Relaxed point defects in ScHf2N2 (Immm)

Each is one defect in a periodic cell, named by the atoms that it adds and removes. Nearby atoms may have rearranged, and its site needn't be the most stable one. Unless it was free, the lattice is the bulk crystal's, which may come from another functional.

Cu in place of one Sc atom (CuHf20N20Sc9), relaxed in r2SCAN:
50
Lattice="-3.2463 8.8859 0 -4.8695 -6.6644 -4.8682 -8.1159 -2.2215 4.8682" pbc="T T T"
N -6.495 -2.242 -3.234
Hf -9.741 0.002 -3.161
Hf -6.486 0 -3.166
N -9.759 2.193 -3.19
N -6.463 2.196 -3.187
Hf -6.511 -4.464 -3.113
Hf -6.464 4.434 -3.107
Hf -4.87 -2.241 -1.759
Hf -8.113 2.21 -1.792
Hf -8.141 -6.674 -1.717
Hf -11.356 -2.234 -1.748
Hf -8.113 -2.231 -1.747
N -8.111 0.002 -1.669
Hf -4.836 2.205 -1.724
N -11.365 -4.454 -1.621
N -8.115 -4.452 -1.596
N -11.352 -0.009 -1.631
N -4.87 -0.015 -1.636
N -8.111 4.413 -1.646
N -4.862 4.419 -1.606
Cu -12.963 -8.044 0.004
Sc -12.986 -4.468 0.002
Sc -9.736 -4.467 0.008
Sc -12.987 0.01 -0.001
Sc -9.745 -0.005 -0.007
Sc -6.479 -0.011 -0.009
Sc -3.236 -0.001 0.002
Sc -9.734 4.428 0.011
Sc -6.483 4.427 0.007
Sc -3.241 4.413 0.005
N -11.35 -4.455 1.631
N -11.367 -0.015 1.609
N -8.113 -0.025 1.641
N -4.856 -0.023 1.604
N -8.118 4.422 1.63
N -4.861 4.423 1.639
Hf -11.392 -2.238 1.716
N -11.355 4.451 1.688
Hf -8.08 6.65 1.718
Hf -8.107 -2.227 1.794
Hf -11.355 2.214 1.767
Hf -8.11 2.202 1.756
Hf -4.865 2.2 1.756
Hf -9.758 -0.022 3.117
Hf -6.461 -0.015 3.116
Hf -9.74 -4.443 3.163
N -9.767 -2.255 3.174
N -9.724 2.203 3.244
Hf -9.725 4.445 3.166
N -9.706 6.632 3.189

Cu in place of one Hf atom (CuHf19N20Sc10), relaxed in r2SCAN:
50
Lattice="-3.2463 8.8859 0 -4.8695 -6.6644 -4.8682 -8.1159 -2.2215 4.8682" pbc="T T T"
Sc -8.113 2.219 -4.846
N -6.592 -6.662 -3.309
N -6.395 2.226 -3.307
N -6.493 -2.218 -3.246
Hf -6.451 -4.489 -3.113
Hf -9.702 0.044 -3.12
Hf -6.528 0.051 -3.113
Hf -6.527 4.402 -3.112
Hf -8.097 -6.664 -1.789
Hf -8.113 -2.259 -1.761
Hf -11.357 -2.216 -1.765
Hf -4.867 -2.184 -1.764
Hf -4.879 2.228 -1.787
N -4.866 -4.379 -1.67
N -8.119 -0.066 -1.67
N -8.082 -4.473 -1.643
N -11.351 -4.446 -1.625
N -11.317 0.016 -1.647
N -4.908 0.031 -1.647
N -4.896 4.434 -1.646
Cu -8.031 2.246 -0.99
Sc -3.287 -0.002 -0.054
Sc -12.991 -4.425 -0.008
Sc -9.737 -4.441 -0.004
Sc -12.936 -0.002 -0.048
Sc -9.705 0.009 -0.002
Sc -6.516 0.005 0.002
Sc -9.711 4.439 0.005
Sc -3.245 4.44 0
Sc -6.499 4.457 0.004
N -11.371 -4.457 1.61
N -8.113 -4.445 1.612
N -11.358 0.005 1.604
N -8.112 -0.004 1.621
N -4.866 0.008 1.61
N -8.105 4.45 1.604
N -4.855 4.46 1.605
Hf -11.342 -2.22 1.721
Hf -8.114 -2.232 1.742
Hf -11.345 2.228 1.743
Hf -8.11 2.229 1.736
Hf -4.88 2.228 1.738
Hf -8.125 6.671 1.737
Hf -9.742 -4.439 3.104
Hf -9.736 -0.005 3.118
Hf -6.492 -0.003 3.12
Hf -9.73 4.451 3.12
N -9.747 2.221 3.244
N -9.736 -2.218 3.254
N -9.73 6.669 3.255

Cu in place of one N atom (CuHf20N19Sc10), relaxed in r2SCAN:
50
Lattice="-3.2463 8.8859 0 -4.8695 -6.6644 -4.8682 -8.1159 -2.2215 4.8682" pbc="T T T"
Cu -6.496 2.218 -3.471
N -6.544 -6.677 -3.254
N -6.5 -2.293 -3.243
Hf -9.704 0.001 -3.155
Hf -6.468 -4.469 -3.12
Hf -3.249 -4.286 -3.076
Hf -6.496 -0.161 -3.07
Hf -8.109 -6.665 -1.758
Hf -11.351 -2.222 -1.76
Hf -8.124 -2.252 -1.731
Hf -4.874 -2.228 -1.708
N -11.311 -0.011 -1.68
N -8.129 -4.459 -1.62
N -11.362 -4.444 -1.634
N -8.125 -0.015 -1.605
N -4.866 0.005 -1.599
Hf -8.201 2.217 -1.62
Hf -4.786 2.232 -1.63
N -8.129 4.434 -1.594
N -4.85 4.46 -1.614
Sc -12.787 0.003 -0.117
Sc -0.196 0.004 -0.117
Sc -12.987 -4.443 0.013
Sc -9.737 -4.406 0.004
Sc -6.5 -4.421 0.022
Sc -9.718 -0.024 -0.001
Sc -6.497 -0.025 0.016
Sc -3.267 -0.008 0.003
Sc -3.243 4.424 0.009
Sc -6.488 4.459 -0.003
N -11.362 -4.37 1.619
N -11.31 0.019 1.609
N -8.102 0.007 1.644
N -4.884 0.002 1.643
N -11.348 4.447 1.632
N -8.122 4.436 1.645
N -4.869 4.432 1.62
Hf -11.403 -2.191 1.724
Hf -8.107 -2.216 1.725
Hf -11.375 2.226 1.744
Hf -8.12 6.662 1.719
Hf -8.112 2.224 1.76
Hf -4.875 2.213 1.753
Hf -9.737 -4.424 3.117
Hf -9.746 0.009 3.113
N -9.79 -2.209 3.195
N -6.491 -2.222 3.225
Hf -6.492 -0.032 3.203
N -9.728 2.234 3.23
Hf -9.738 4.476 3.195

Nb in place of one Sc atom (Hf20N20NbSc9), relaxed in r2SCAN:
50
Lattice="-3.2463 8.8859 0 -4.8695 -6.6644 -4.8682 -8.1159 -2.2215 4.8682" pbc="T T T"
N -6.488 -2.219 -3.25
N -6.497 -6.663 -3.243
N -6.478 2.224 -3.245
Hf -6.474 -4.445 -3.139
Hf -9.721 0.007 -3.14
Hf -6.499 0.006 -3.141
Hf -6.496 4.444 -3.137
Hf -8.107 -6.66 -1.758
Hf -8.106 -2.22 -1.762
Hf -4.867 -2.219 -1.753
Hf -8.11 2.224 -1.763
Hf -4.869 2.225 -1.759
Hf -11.355 -2.216 -1.748
N -11.357 -4.44 -1.619
N -8.106 -4.441 -1.627
N -11.348 0.004 -1.622
N -8.112 0.007 -1.627
N -4.873 0.005 -1.622
N -8.11 4.442 -1.626
N -4.872 4.446 -1.627
Nb -12.98 -8.882 0.002
Sc -12.977 -4.421 0.005
Sc -9.729 -4.435 0.003
Sc -12.974 0.004 0.002
Sc -9.733 0.004 0.003
Sc -6.489 0.001 0
Sc -3.248 0.002 0.002
Sc -9.734 4.446 0.002
Sc -6.493 4.44 0
Sc -3.245 4.426 -0.001
N -11.35 -4.44 1.631
N -11.349 0 1.626
N -8.11 -0.001 1.63
N -4.873 0.001 1.626
N -11.359 4.449 1.63
N -8.116 4.447 1.63
N -4.865 4.446 1.622
Hf -11.353 -2.219 1.763
Hf -8.112 -2.218 1.766
Hf -11.355 2.224 1.757
Hf -8.116 2.225 1.765
Hf -4.866 2.222 1.752
Hf -8.115 6.666 1.761
Hf -9.725 -4.439 3.141
Hf -9.723 -0.001 3.145
Hf -6.5 -0.001 3.143
Hf -9.748 4.451 3.143
N -9.743 -2.218 3.248
N -9.725 6.668 3.247
N -9.734 2.224 3.254

Nb in place of one Hf atom (Hf19N20NbSc10), relaxed in r2SCAN:
50
Lattice="-3.2463 8.8859 0 -4.8695 -6.6644 -4.8682 -8.1159 -2.2215 4.8682" pbc="T T T"
Sc -8.116 2.226 -4.852
N -6.534 -6.663 -3.287
N -6.451 2.22 -3.285
N -6.493 -2.222 -3.228
Hf -6.47 -4.467 -3.104
Hf -9.717 0.022 -3.111
Hf -6.515 0.023 -3.107
Hf -6.515 4.418 -3.105
Nb -8.117 2.221 -1.807
Hf -8.107 -6.665 -1.745
Hf -11.364 -2.22 -1.744
Hf -8.114 -2.214 -1.737
Hf -4.869 -2.228 -1.737
Hf -4.879 2.222 -1.744
N -11.364 -4.442 -1.612
N -8.107 -4.443 -1.629
N -11.359 0.005 -1.638
N -8.116 -0.01 -1.609
N -4.875 0.002 -1.636
N -4.878 4.439 -1.623
N -8.117 4.453 -1.604
Sc -9.743 -4.459 0.007
Sc -12.988 -4.45 0.005
Sc -12.985 0.009 -0.006
Sc -9.728 0.047 -0.004
Sc -6.503 0.048 -0.005
Sc -3.248 0.011 -0.005
Sc -9.73 4.395 -0.001
Sc -6.499 4.401 0.001
Sc -3.243 4.437 0.011
N -11.369 -4.451 1.633
N -11.367 -0.001 1.626
N -8.116 0 1.617
N -4.865 0.002 1.624
N -11.364 4.44 1.628
N -8.112 4.444 1.62
N -4.864 4.448 1.636
Hf -11.359 -2.22 1.746
Hf -8.117 -2.223 1.744
Hf -8.114 2.222 1.739
Hf -8.119 6.666 1.742
Hf -11.357 2.221 1.762
Hf -4.875 2.222 1.763
Hf -9.743 -4.446 3.122
Hf -9.74 0.002 3.117
Hf -6.491 0.003 3.115
Hf -9.735 4.44 3.12
N -9.734 -2.221 3.232
N -6.497 -2.221 3.228
N -9.737 2.221 3.258

Nb in place of one N atom (Hf20N19NbSc10), relaxed in r2SCAN:
50
Lattice="-3.2463 8.8859 0 -4.8695 -6.6644 -4.8682 -8.1159 -2.2215 4.8682" pbc="T T T"
N -6.599 -6.67 -3.214
N -6.494 -2.284 -3.227
Hf -9.682 -0.002 -3.176
Hf -6.481 -4.457 -3.099
Hf -6.494 -0.132 -3.05
Hf -6.497 4.558 -3.064
Hf -11.328 -2.222 -1.769
Hf -8.13 2.219 -1.754
Hf -4.846 2.239 -1.769
Hf -8.119 -6.651 -1.737
Hf -8.117 -2.258 -1.713
Hf -4.879 -2.232 -1.679
N -11.224 -0.002 -1.733
N -8.115 -4.463 -1.596
N -11.359 -4.447 -1.606
N -8.115 -0.037 -1.588
N -4.87 -0.014 -1.583
N -8.13 4.451 -1.565
N -4.841 4.482 -1.602
Sc -12.54 0.032 -0.117
Sc -0.438 0.026 -0.111
Sc -12.99 -4.45 0.034
Sc -9.73 -4.387 0.011
Sc -9.648 0.001 0.009
Sc -3.329 0.011 0.012
Sc -6.487 4.446 0.015
Sc -3.233 4.384 0.025
Sc -6.49 -0.036 0.063
Sc -9.735 4.467 0.063
Nb -14.605 -0.017 0.877
N -11.374 -4.379 1.627
N -11.245 0.025 1.643
N -4.847 4.434 1.605
Hf -11.416 -2.197 1.702
N -8.093 0.016 1.654
N -4.879 0.01 1.659
N -11.356 4.45 1.663
N -8.107 4.435 1.658
Hf -8.076 -2.223 1.765
Hf -8.101 2.236 1.79
Hf -4.88 2.216 1.775
Hf -11.346 2.251 1.759
Hf -8.136 6.656 1.763
Hf -9.749 -4.421 3.109
N -9.866 -2.193 3.141
Hf -9.725 0.022 3.118
Hf -6.487 -0.044 3.249
N -9.728 2.233 3.262
Hf -9.727 4.495 3.259
N -9.731 6.668 3.401

Ti in place of one Sc atom (Hf20N20Sc9Ti), relaxed in r2SCAN:
50
Lattice="-3.2463 8.8859 0 -4.8695 -6.6644 -4.8682 -8.1159 -2.2215 4.8682" pbc="T T T"
N -6.476 -6.665 -3.273
N -6.509 2.221 -3.274
N -6.492 -2.222 -3.248
Hf -6.482 -4.447 -3.138
Hf -9.73 0.003 -3.139
Hf -6.501 0.003 -3.139
Hf -6.499 4.441 -3.136
Hf -8.107 -6.664 -1.762
Hf -8.113 -2.222 -1.759
Hf -4.87 -2.22 -1.752
Hf -8.116 2.221 -1.779
Hf -4.879 2.221 -1.764
Hf -11.362 -2.219 -1.75
N -11.361 -4.442 -1.621
N -8.11 -4.443 -1.628
N -4.869 -4.446 -1.632
N -11.356 0.001 -1.627
N -8.117 0.003 -1.631
N -4.876 0.002 -1.626
N -4.877 4.442 -1.631
Sc -12.982 -4.427 0.003
Sc -9.734 -4.436 0.003
Sc -6.493 -4.443 0
Sc -12.991 -0.001 0
Sc -9.737 0 0
Sc -6.495 0 0
Sc -3.241 0.001 0
Ti 0 0 0
Sc -6.498 4.436 -0.003
Sc -3.249 4.427 -0.003
N -11.355 -4.442 1.631
N -11.356 -0.002 1.626
N -8.115 -0.003 1.631
N -4.875 -0.001 1.627
N -11.363 4.446 1.632
N -8.122 4.443 1.628
N -4.871 4.442 1.621
Hf -4.87 2.219 1.75
Hf -11.353 -2.221 1.764
Hf -8.116 -2.221 1.779
Hf -11.362 2.22 1.752
Hf -8.119 2.222 1.759
Hf -8.125 6.664 1.762
Hf -9.733 -4.441 3.136
Hf -9.73 -0.003 3.139
Hf -6.502 -0.003 3.139
Hf -9.749 4.447 3.138
N -9.74 2.222 3.248
N -9.723 -2.221 3.274
N -9.756 6.665 3.273

Ti in place of one Hf atom (Hf19N20Sc10Ti), relaxed in r2SCAN:
50
Lattice="-3.2463 8.8859 0 -4.8695 -6.6644 -4.8682 -8.1159 -2.2215 4.8682" pbc="T T T"
N -6.493 -2.222 -3.233
N -9.723 2.224 -3.232
N -6.509 2.22 -3.231
Hf -6.479 -4.458 -3.106
Hf -9.725 0.016 -3.113
Hf -6.506 0.015 -3.109
Hf -6.509 4.425 -3.108
Ti -8.117 2.221 -1.867
Hf -8.108 -6.663 -1.746
Hf -11.36 -2.217 -1.745
Hf -8.113 -2.212 -1.74
Hf -4.872 -2.23 -1.739
Hf -4.878 2.22 -1.745
N -11.364 -4.441 -1.617
N -8.102 -4.439 -1.62
N -11.352 0.006 -1.629
N -8.117 0.047 -1.63
N -4.88 -0.002 -1.626
N -8.116 4.396 -1.626
N -4.883 4.436 -1.62
Sc -9.74 -4.452 0.004
Sc -12.987 -4.447 0.007
Sc -12.988 0.004 0
Sc -9.73 0.036 -0.005
Sc -6.502 0.037 -0.005
Sc -3.244 0.008 0.002
Sc -9.726 4.406 -0.003
Sc -6.503 4.41 -0.002
Sc -3.247 4.436 0.006
N -11.366 -4.451 1.631
N -11.365 -0.002 1.625
N -8.116 0.007 1.615
N -4.868 0.002 1.623
N -11.363 4.441 1.629
N -8.112 4.438 1.617
N -4.867 4.449 1.633
Hf -11.364 -2.222 1.749
Hf -8.116 -2.222 1.744
Hf -8.114 6.667 1.744
Hf -11.361 2.219 1.756
Hf -8.115 2.222 1.754
Hf -4.869 2.223 1.757
Hf -9.744 -4.446 3.122
Hf -9.741 -0.001 3.118
Hf -6.49 -0.001 3.117
Hf -9.737 4.444 3.119
N -9.738 -2.222 3.24
N -6.493 -2.221 3.238
N -9.738 2.221 3.253
Sc -8.116 -2.217 4.864

Ti in place of one N atom (Hf20N19Sc10Ti), relaxed in r2SCAN:
50
Lattice="-3.2463 8.8859 0 -4.8695 -6.6644 -4.8682 -8.1159 -2.2215 4.8682" pbc="T T T"
N -6.599 -6.678 -3.207
N -6.492 -2.257 -3.241
Hf -6.463 -4.459 -3.114
Hf -6.492 -0.07 -3.088
Hf -9.692 -0.008 -3.147
Hf -3.256 -4.309 -3.045
Hf -11.328 -2.233 -1.77
Hf -4.871 2.245 -1.756
Hf -8.116 -6.658 -1.731
Hf -8.103 -2.247 -1.731
Hf -4.891 -2.218 -1.692
N -11.245 -0.005 -1.691
Hf -8.11 2.231 -1.744
N -8.106 -4.459 -1.61
N -11.358 -4.446 -1.607
N -8.113 -0.023 -1.595
N -4.872 -0.001 -1.586
N -8.142 4.455 -1.559
N -4.836 4.48 -1.59
Sc -12.598 -0.113 -0.093
Sc -0.376 -0.104 -0.084
Sc -12.985 -4.429 0.027
Sc -9.725 -4.377 0.008
Sc -9.655 -0.019 0.01
Sc -6.49 -0.035 0.043
Sc -3.32 -0.004 0.014
Sc -3.236 4.406 0.018
Sc -6.491 4.462 0.017
Sc -6.492 -4.404 0.053
Ti -14.605 0.174 0.809
N -11.373 -4.384 1.627
N -8.11 4.428 1.647
N -4.844 4.435 1.604
Hf -11.402 -2.205 1.735
N -11.246 0.006 1.65
N -8.097 0.004 1.658
N -4.873 0.001 1.666
Hf -11.372 2.227 1.744
N -11.355 4.437 1.653
Hf -8.075 -2.229 1.774
Hf -8.106 2.231 1.782
Hf -4.872 2.215 1.769
Hf -8.138 6.651 1.772
Hf -9.745 -4.429 3.108
Hf -9.726 0.014 3.129
N -9.842 -2.198 3.187
Hf -6.487 -0.029 3.227
N -9.738 2.235 3.246
Hf -9.73 4.491 3.239
N -9.73 6.678 3.423

La in place of one Sc atom (Hf20LaN20Sc9), relaxed in r2SCAN:
50
Lattice="-3.2463 8.8859 0 -4.8695 -6.6644 -4.8682 -8.1159 -2.2215 4.8682" pbc="T T T"
N -6.494 -2.22 -3.231
Hf -6.496 -4.446 -3.098
Hf -9.73 0.009 -3.09
Hf -6.489 0.01 -3.092
N -9.839 2.226 -3.094
N -6.38 2.229 -3.092
Hf -6.485 4.439 -3.093
Hf -8.157 -6.657 -1.699
Hf -11.351 -2.225 -1.747
Hf -8.115 -2.221 -1.731
Hf -4.872 -2.225 -1.747
Hf -8.11 2.231 -1.668
Hf -4.819 2.231 -1.695
N -11.368 -4.443 -1.63
N -8.126 -4.442 -1.62
N -11.365 0.004 -1.615
N -8.109 0 -1.595
N -4.856 0.003 -1.621
N -8.11 4.456 -1.595
N -4.845 4.451 -1.614
Sc -12.995 -4.473 -0.007
Sc -9.756 -4.462 -0.008
La -16.227 0.002 0.002
Sc -12.964 0.011 0.003
Sc -9.738 0.006 0.002
Sc -6.484 0 0.001
Sc -3.259 -0.005 0.001
Sc -9.734 4.445 0.002
Sc -6.465 4.466 0.012
Sc -3.227 4.478 0.011
N -11.376 -4.445 1.618
N -8.112 -4.45 1.599
N -11.366 0.003 1.624
N -8.113 0.006 1.598
N -4.857 0.002 1.618
N -8.095 4.448 1.624
N -4.854 4.448 1.635
Hf -11.403 -2.225 1.699
Hf -8.111 -2.225 1.671
Hf -8.106 2.227 1.735
Hf -8.065 6.663 1.703
Hf -11.35 2.23 1.752
Hf -4.871 2.231 1.752
Hf -9.738 -4.434 3.097
N -9.841 -2.223 3.094
N -6.383 -2.221 3.097
Hf -9.733 -0.004 3.095
Hf -6.491 -0.003 3.094
Hf -9.726 4.451 3.101
N -9.728 2.225 3.235

La in place of one Hf atom (Hf19LaN20Sc10), relaxed in r2SCAN:
50
Lattice="-3.2463 8.8859 0 -4.8695 -6.6644 -4.8682 -8.1159 -2.2215 4.8682" pbc="T T T"
Sc -8.11 2.203 -4.82
N -6.584 -6.667 -3.287
N -6.495 -2.218 -3.263
N -6.39 2.234 -3.286
Hf -6.485 -4.443 -3.14
Hf -9.73 -0.001 -3.126
Hf -6.501 0.007 -3.128
Hf -6.482 4.46 -3.137
Hf -8.119 -6.665 -1.774
Hf -8.126 -2.283 -1.782
Hf -11.363 -2.224 -1.758
Hf -4.861 -2.159 -1.78
Hf -4.855 2.241 -1.777
N -8.117 -4.477 -1.653
N -4.856 4.464 -1.657
N -11.345 -4.449 -1.616
N -4.86 -4.27 -1.64
N -8.114 -0.171 -1.61
N -11.351 -0.008 -1.627
N -4.87 0.042 -1.633
La -8.109 2.225 -1.406
Sc -12.981 -4.412 0.01
Sc -9.729 -4.41 -0.016
Sc -6.516 -4.332 0.015
Sc -9.755 -0.107 0.015
Sc -6.471 -0.107 0.017
Sc -12.959 -0.015 -0.025
Sc -3.26 -0.026 -0.031
Sc -3.245 4.464 -0.018
Sc -6.459 4.552 0.008
N -11.349 -4.43 1.603
N -8.104 -4.435 1.618
N -11.348 0.009 1.628
N -4.874 -0.005 1.629
N -8.117 4.446 1.619
N -4.868 4.44 1.598
Hf -11.345 -2.219 1.743
N -8.111 -0.012 1.651
Hf -11.319 2.235 1.701
Hf -4.91 2.218 1.69
Hf -8.11 -2.223 1.767
Hf -8.112 2.219 1.836
Hf -8.114 6.66 1.757
Hf -9.723 -4.431 3.106
Hf -9.732 -0.006 3.142
Hf -6.49 -0.008 3.143
Hf -9.731 4.454 3.13
N -9.733 -2.217 3.264
N -9.75 2.224 3.252
N -9.733 6.666 3.27

La in place of one N atom (Hf20LaN19Sc10), relaxed in r2SCAN:
50
Lattice="-3.2463 8.8859 0 -4.8695 -6.6644 -4.8682 -8.1159 -2.2215 4.8682" pbc="T T T"
N -6.542 -6.656 -3.226
N -6.496 -2.336 -3.143
Hf -9.659 0.018 -3.141
Hf -6.479 4.464 -3.086
Hf -6.493 -4.441 -3.034
Hf -6.488 -0.282 -2.733
Hf -8.099 -6.614 -1.776
Hf -11.369 -2.198 -1.705
N -11.269 0.026 -1.679
Hf -8.083 2.222 -1.706
Hf -4.88 2.243 -1.69
N -8.135 -4.453 -1.564
N -11.383 -4.434 -1.587
Hf -8.168 -2.271 -1.626
Hf -4.815 -2.278 -1.626
N -8.111 4.425 -1.565
N -4.841 4.466 -1.57
N -8.185 -0.014 -1.499
N -4.797 0 -1.495
Sc -13.01 -4.451 0.047
Sc -9.781 -4.473 0.022
Sc -9.698 0.06 0.026
Sc -3.289 0.062 0.031
Sc -12.577 0.396 -0.039
Sc -0.408 0.393 -0.046
Sc -9.729 4.379 0.005
Sc -6.451 4.404 0.014
Sc -6.492 0.049 0.084
Sc -3.231 4.443 0.051
La -14.607 -0.927 0.299
N -8.167 -4.413 1.615
N -11.31 0.029 1.645
N -8.119 0.029 1.638
N -4.876 0.03 1.637
N -8.062 4.472 1.614
N -11.378 -4.442 1.675
Hf -11.443 -2.2 1.731
Hf -8.18 -2.196 1.724
N -4.854 4.458 1.676
Hf -8.059 6.687 1.723
Hf -8.095 2.239 1.756
Hf -11.373 2.254 1.793
Hf -4.887 2.252 1.781
N -6.497 -2.146 2.96
Hf -9.734 4.37 2.958
Hf -9.767 0.064 3.093
Hf -9.74 -4.421 3.164
N -9.836 -2.189 3.191
Hf -6.499 0.021 3.162
N -9.726 2.215 3.289

P in place of one Sc atom (Hf20N20PSc9), relaxed in r2SCAN:
50
Lattice="-3.2463 8.8859 0 -4.8695 -6.6644 -4.8682 -8.1159 -2.2215 4.8682" pbc="T T T"
N -6.486 -2.255 -3.211
Hf -6.499 -4.492 -3.08
Hf -9.739 -0.019 -3.149
Hf -6.485 -0.01 -3.149
N -9.808 2.147 -3.078
N -6.416 2.153 -3.081
Hf -6.48 4.399 -3.078
Hf -8.112 2.181 -1.767
Hf -8.171 -6.693 -1.693
Hf -8.115 -2.251 -1.737
Hf -11.352 -2.249 -1.748
Hf -4.867 -2.246 -1.727
N -8.105 -0.016 -1.661
Hf -4.804 2.188 -1.699
N -11.377 -4.467 -1.634
N -8.146 -4.474 -1.573
N -11.36 -0.023 -1.623
N -4.863 -0.035 -1.634
N -8.112 4.402 -1.603
N -4.827 4.4 -1.581
P -12.981 -7.064 -0.002
Sc -12.989 -4.475 -0.007
Sc -9.754 -4.498 0.005
Sc -13.029 0.006 -0.004
Sc -9.755 -0.035 -0.01
Sc -6.466 -0.04 -0.009
Sc -3.189 -0.007 -0.003
Sc -9.743 4.403 0.011
Sc -6.465 4.411 0.018
Sc -3.231 4.406 0.018
N -11.361 -4.471 1.645
N -11.403 -0.034 1.581
N -8.113 -0.036 1.592
N -4.818 -0.045 1.581
N -8.121 4.405 1.626
N -4.85 4.403 1.643
Hf -11.411 -2.25 1.692
Hf -8.105 2.2 1.72
Hf -4.86 2.183 1.75
N -11.361 4.431 1.687
Hf -8.052 6.63 1.696
Hf -8.113 -2.261 1.766
Hf -11.362 2.196 1.767
N -9.812 -2.302 3.074
Hf -9.741 -0.045 3.074
Hf -6.482 -0.041 3.076
N -9.661 6.59 3.07
Hf -9.745 -4.459 3.163
N -9.712 2.195 3.223
Hf -9.721 4.432 3.154

P in place of one Hf atom (Hf19N20PSc10), relaxed in r2SCAN:
50
Lattice="-3.2463 8.8859 0 -4.8695 -6.6644 -4.8682 -8.1159 -2.2215 4.8682" pbc="T T T"
Sc -8.134 2.206 -4.85
N -6.39 2.229 -3.382
N -6.627 -6.658 -3.308
N -6.532 -2.214 -3.275
Hf -6.483 -4.497 -3.13
Hf -9.714 0.062 -3.118
Hf -6.568 0.073 -3.105
Hf -6.563 4.385 -3.109
Hf -8.152 -6.66 -1.807
Hf -8.157 -2.289 -1.798
Hf -11.386 -2.203 -1.755
Hf -4.894 -2.168 -1.805
Hf -4.886 2.235 -1.794
N -8.095 -4.495 -1.663
N -11.383 -4.449 -1.652
N -4.923 -4.291 -1.693
N -8.169 -0.157 -1.673
N -11.332 0.022 -1.657
N -4.9 0.019 -1.693
N -4.9 4.476 -1.689
P -6.813 2.229 -0.246
Sc -12.952 0.002 -0.059
Sc -3.294 -0.03 -0.078
Sc -13.027 -4.415 -0.012
Sc -9.761 -4.44 -0.032
Sc -6.524 -0.15 -0.002
Sc -9.701 0.027 -0.029
Sc -9.716 4.426 -0.019
Sc -3.275 4.467 -0.019
Sc -6.508 4.609 -0.008
N -11.396 -4.458 1.578
N -8.126 -4.453 1.584
N -11.343 0.002 1.564
N -8.139 -0.033 1.645
N -4.9 0 1.606
N -8.133 4.475 1.62
N -4.895 4.472 1.599
Hf -8.14 -2.25 1.732
Hf -11.355 -2.213 1.686
Hf -11.342 2.226 1.7
Hf -4.96 2.224 1.669
Hf -8.153 6.671 1.744
Hf -8.155 2.23 1.767
Hf -9.759 -4.427 3.068
Hf -9.763 -0.009 3.111
Hf -6.524 -0.017 3.14
Hf -9.755 4.456 3.115
N -9.757 -2.213 3.241
N -6.512 -2.222 3.249
N -9.809 2.223 3.264

P in place of one N atom (Hf20N19PSc10), relaxed in r2SCAN:
50
Lattice="-3.2463 8.8859 0 -4.8695 -6.6644 -4.8682 -8.1159 -2.2215 4.8682" pbc="T T T"
P -6.488 2.223 -3.374
N -6.516 -6.673 -3.248
N -6.491 -2.284 -3.227
Hf -6.49 -4.454 -3.111
Hf -3.239 -4.297 -3.06
Hf -6.493 -0.142 -3.054
Hf -9.724 -0.008 -3.147
Hf -8.117 -6.659 -1.752
Hf -11.351 -2.228 -1.76
Hf -8.127 -2.246 -1.717
Hf -4.867 -2.224 -1.7
N -11.315 -0.003 -1.667
Hf -8.205 2.221 -1.663
Hf -4.772 2.237 -1.665
N -8.118 -4.454 -1.612
N -11.359 -4.443 -1.626
N -8.131 -0.022 -1.6
N -4.847 -0.003 -1.596
N -8.134 4.451 -1.589
N -4.837 4.469 -1.599
Sc -12.816 0.009 -0.101
Sc -0.158 0.009 -0.1
Sc -12.982 -4.444 0.01
Sc -9.735 -4.429 0.006
Sc -9.725 0.003 0.001
Sc -6.49 0.006 0.014
Sc -3.251 0.01 0.007
Sc -9.744 4.432 0.012
Sc -6.484 4.446 0.01
Sc -3.232 4.429 0.01
N -11.366 -4.374 1.622
N -11.33 0.018 1.62
N -8.096 0.006 1.629
N -4.88 0.001 1.63
N -8.117 4.444 1.635
N -4.857 4.439 1.625
N -11.346 4.45 1.632
Hf -11.37 -2.205 1.731
Hf -8.12 -2.217 1.73
Hf -11.349 2.237 1.748
Hf -8.096 6.663 1.728
Hf -8.111 2.228 1.758
Hf -4.867 2.221 1.758
Hf -9.727 -4.425 3.124
Hf -9.727 0.018 3.114
Hf -6.488 -0.003 3.141
Hf -9.729 4.455 3.145
N -9.777 -2.203 3.202
N -6.485 -2.217 3.169
N -9.728 2.232 3.254

Ni in place of one Sc atom (Hf20N20NiSc9), relaxed in r2SCAN:
50
Lattice="-3.2463 8.8859 0 -4.8695 -6.6644 -4.8682 -8.1159 -2.2215 4.8682" pbc="T T T"
N -6.581 -6.659 -3.165
Hf -6.507 -4.473 -3.168
N -6.512 -2.226 -3.237
Hf -9.753 0.032 -3.175
Hf -6.501 0.011 -3.181
N -6.462 2.23 -3.156
Hf -6.492 4.448 -3.168
Hf -11.366 -2.21 -1.756
Hf -8.126 -2.218 -1.762
Hf -4.889 -2.225 -1.769
Hf -8.144 2.221 -1.793
Hf -8.162 -6.653 -1.699
N -4.876 -4.463 -1.682
N -8.118 0.018 -1.676
Hf -4.857 2.221 -1.734
N -11.379 -4.43 -1.625
N -8.122 -4.435 -1.616
N -11.348 0.011 -1.629
N -4.894 0.001 -1.632
N -4.89 4.441 -1.633
Sc -13.005 -4.417 -0.003
Sc -9.753 -4.425 0.008
Sc -6.504 -4.435 0.002
Ni -15.471 0.006 0.008
Sc -12.901 0.005 0.001
Sc -9.743 0.004 0.002
Sc -6.499 -0.003 0.001
Sc -3.268 0.001 0.003
Sc -3.259 4.401 0.004
Sc -6.5 4.451 -0.004
N -11.365 -4.432 1.634
N -11.349 0.003 1.633
N -4.892 -0.003 1.634
N -8.136 4.44 1.618
N -4.875 4.441 1.625
Hf -11.408 -2.221 1.711
N -8.12 -0.015 1.674
N -11.368 4.468 1.695
Hf -8.103 6.664 1.733
Hf -8.14 -2.217 1.798
Hf -11.366 2.231 1.774
Hf -8.125 2.221 1.758
Hf -4.89 2.215 1.755
Hf -9.757 -4.418 3.169
N -9.826 -2.222 3.169
N -6.464 -2.22 3.168
Hf -9.749 -0.03 3.177
Hf -6.498 -0.003 3.181
N -9.741 2.221 3.236
Hf -9.739 4.456 3.181
